Relaxed surfaces of Hf5Si3 (P63/mcm)

Miller indices refer to the conventional cell with roughly a = 7.8 Å, c = 5.5 Å. A slab's termination, or an adsorbate's site, needn't be the most stable one. Unless it was free, the lattice is the bulk crystal's, which may come from another functional.

A (10-10) slab (20 Hf and 12 Si atoms), relaxed in RPBE with the first 16 atoms held:
32
Lattice="5.5491 0 0 0 7.9395 0 0 0 27.0127" pbc="T T F"
Hf 1.387 1.114 6.422
Hf 4.162 6.826 6.422
Hf 0 3.97 6.87
Hf 2.775 3.97 6.87
Si 4.162 1.538 6.967
Si 1.387 6.401 6.967
Si 1.387 2.438 8.765
Si 4.162 5.502 8.765
Hf 0 0 9.054
Hf 2.775 0 9.054
Hf 4.162 2.966 9.648
Hf 1.387 4.974 9.648
Si 4.162 0.868 11.387
Hf 1.387 1.962 11.387
Hf 4.162 5.978 11.387
Si 1.387 7.071 11.387
Hf 4.162 2.975 13.107
Hf 1.387 4.965 13.107
Hf 0 0 13.678
Hf 2.775 0 13.678
Si 1.387 2.415 14.076
Si 4.162 5.525 14.076
Si 4.162 1.546 15.563
Si 1.387 6.394 15.563
Hf 0 3.97 15.962
Hf 2.775 3.97 15.962
Hf 1.387 0.997 16.575
Hf 4.162 6.943 16.575
Hf 4.162 2.068 18.158
Hf 1.387 5.871 18.158
Si 1.387 3.114 18.261
Si 4.162 4.826 18.261

A (10-10) slab (20 Hf and 12 Si atoms), relaxed in RPBE with the first 16 atoms held:
32
Lattice="5.5491 0 0 0 7.9395 0 0 0 27.0127" pbc="T T F"
Si 1.387 3.114 6.247
Si 4.162 4.826 6.247
Hf 4.162 2.067 6.348
Hf 1.387 5.872 6.348
Hf 1.387 1 7.936
Hf 4.162 6.94 7.936
Hf 0 3.97 8.545
Hf 2.775 3.97 8.545
Si 4.162 1.543 8.941
Si 1.387 6.397 8.941
Si 1.387 2.419 10.44
Si 4.162 5.52 10.44
Hf 0 0 10.834
Hf 2.775 0 10.834
Hf 4.162 2.966 11.387
Hf 1.387 4.974 11.387
Si 4.162 0.858 13.133
Hf 1.387 1.963 13.106
Hf 4.162 5.976 13.106
Si 1.387 7.081 13.133
Hf 4.162 2.925 14.889
Hf 1.387 5.015 14.889
Hf 0 0 15.468
Hf 2.775 0 15.468
Si 1.387 2.45 15.729
Si 4.162 5.49 15.729
Si 4.162 1.539 17.613
Hf 0 3.97 17.633
Hf 2.775 3.97 17.633
Si 1.387 6.401 17.613
Hf 1.387 1.122 18.074
Hf 4.162 6.818 18.074

A (10-10) slab with H added as an adsorbate (1 H, 40 Hf and 24 Si atoms), relaxed in RPBE with the first 32 atoms held:
65
Lattice="5.5491 7.9395 0 -5.5491 7.9395 0 0 0 27.0127" pbc="T T F"
Si 1.387 3.114 6.247
Si -1.387 4.826 6.247
Si 1.387 11.053 6.247
Si -1.387 12.765 6.247
Hf -1.387 2.067 6.348
Hf 1.387 5.872 6.348
Hf -1.387 10.007 6.348
Hf 1.387 13.812 6.348
Hf -1.387 6.94 7.936
Hf 4.162 6.94 7.936
Hf -4.162 8.939 7.936
Hf 1.387 8.939 7.936
Hf -2.775 3.97 8.545
Hf 0 3.97 8.545
Hf 2.775 3.97 8.545
Hf 0 11.909 8.545
Si -4.162 6.397 8.941
Si 1.387 6.397 8.941
Si -1.387 9.482 8.941
Si 4.162 9.482 8.941
Si 1.387 2.419 10.44
Si -1.387 5.52 10.44
Si 1.387 10.359 10.44
Si -1.387 13.46 10.44
Hf 0 0 10.834
Hf -2.775 7.939 10.834
Hf 0 7.939 10.834
Hf 2.775 7.939 10.834
Hf -1.387 2.966 11.387
Hf 1.387 4.974 11.387
Hf -1.387 10.905 11.387
Hf 1.387 12.913 11.387
Hf -1.387 5.981 13.108
Hf 4.162 5.978 13.111
Si -4.159 7.081 13.13
Si 1.384 7.081 13.13
Si -1.387 8.801 13.131
Si 4.162 8.798 13.133
Hf -4.159 9.902 13.108
Hf 1.385 9.902 13.108
Hf -1.387 2.924 14.893
Hf 1.389 5.007 14.885
Hf -1.387 10.864 14.892
Hf 1.386 12.946 14.885
Hf -2.777 7.949 15.459
Hf 0.002 7.949 15.459
Hf 2.774 7.929 15.463
Hf 0.001 15.869 15.463
Si 1.385 2.447 15.736
Si -1.387 5.497 15.736
Si 1.39 10.386 15.736
Si -1.387 13.429 15.738
Si -4.157 6.403 17.544
Si 1.383 6.403 17.544
Hf -2.763 3.97 17.647
Hf -0.012 3.97 17.647
Si -1.387 9.482 17.633
Si 4.162 9.472 17.558
Hf -2.773 11.906 17.632
Hf -0.001 11.906 17.632
Hf -1.387 6.806 18.087
Hf 4.162 6.808 18.105
Hf -4.157 9.055 18.077
Hf 1.383 9.055 18.077
H -1.387 4.912 19.001

A (10-10) slab with H added as an adsorbate (1 H, 40 Hf and 24 Si atoms), relaxed in RPBE with the first 32 atoms held:
65
Lattice="5.5491 7.9395 0 -5.5491 7.9395 0 0 0 27.0127" pbc="T T F"
Si 1.387 3.114 6.247
Si -1.387 4.826 6.247
Si 1.387 11.053 6.247
Si -1.387 12.765 6.247
Hf -1.387 2.067 6.348
Hf 1.387 5.872 6.348
Hf -1.387 10.007 6.348
Hf 1.387 13.812 6.348
Hf -1.387 6.94 7.936
Hf 4.162 6.94 7.936
Hf -4.162 8.939 7.936
Hf 1.387 8.939 7.936
Hf -2.775 3.97 8.545
Hf 0 3.97 8.545
Hf 2.775 3.97 8.545
Hf 0 11.909 8.545
Si -4.162 6.397 8.941
Si 1.387 6.397 8.941
Si -1.387 9.482 8.941
Si 4.162 9.482 8.941
Si 1.387 2.419 10.44
Si -1.387 5.52 10.44
Si 1.387 10.359 10.44
Si -1.387 13.46 10.44
Hf 0 0 10.834
Hf -2.775 7.939 10.834
Hf 0 7.939 10.834
Hf 2.775 7.939 10.834
Hf -1.387 2.966 11.387
Hf 1.387 4.974 11.387
Hf -1.387 10.905 11.387
Hf 1.387 12.913 11.387
Hf -1.392 5.987 13.109
Hf 4.169 5.97 13.119
Si -4.161 7.072 13.136
Si 1.391 7.086 13.128
Si -1.388 8.807 13.136
Si 4.158 8.793 13.128
Hf -4.157 9.892 13.109
Hf 1.38 9.909 13.119
Hf -1.385 2.954 14.844
Hf 1.385 4.985 14.844
Hf -1.384 10.875 14.904
Hf 1.384 12.943 14.904
Hf -2.775 7.939 15.47
Hf 2.775 7.939 15.466
Hf -0.003 7.951 15.451
Hf 0.003 15.868 15.451
Si 1.385 2.44 15.737
Si -1.385 5.499 15.737
Si 1.384 10.373 15.778
Si -1.384 13.445 15.778
Si 1.36 6.361 17.392
Si 4.189 9.518 17.392
Hf 0 3.97 17.642
Si -4.2 6.416 17.562
Si -1.349 9.463 17.562
Hf -2.764 11.895 17.636
Hf 2.764 11.923 17.636
Hf 0 11.909 17.695
Hf -1.399 6.811 18.089
Hf -4.15 9.068 18.089
Hf 4.062 6.941 18.166
Hf 1.487 8.938 18.166
H 2.775 7.939 19.4
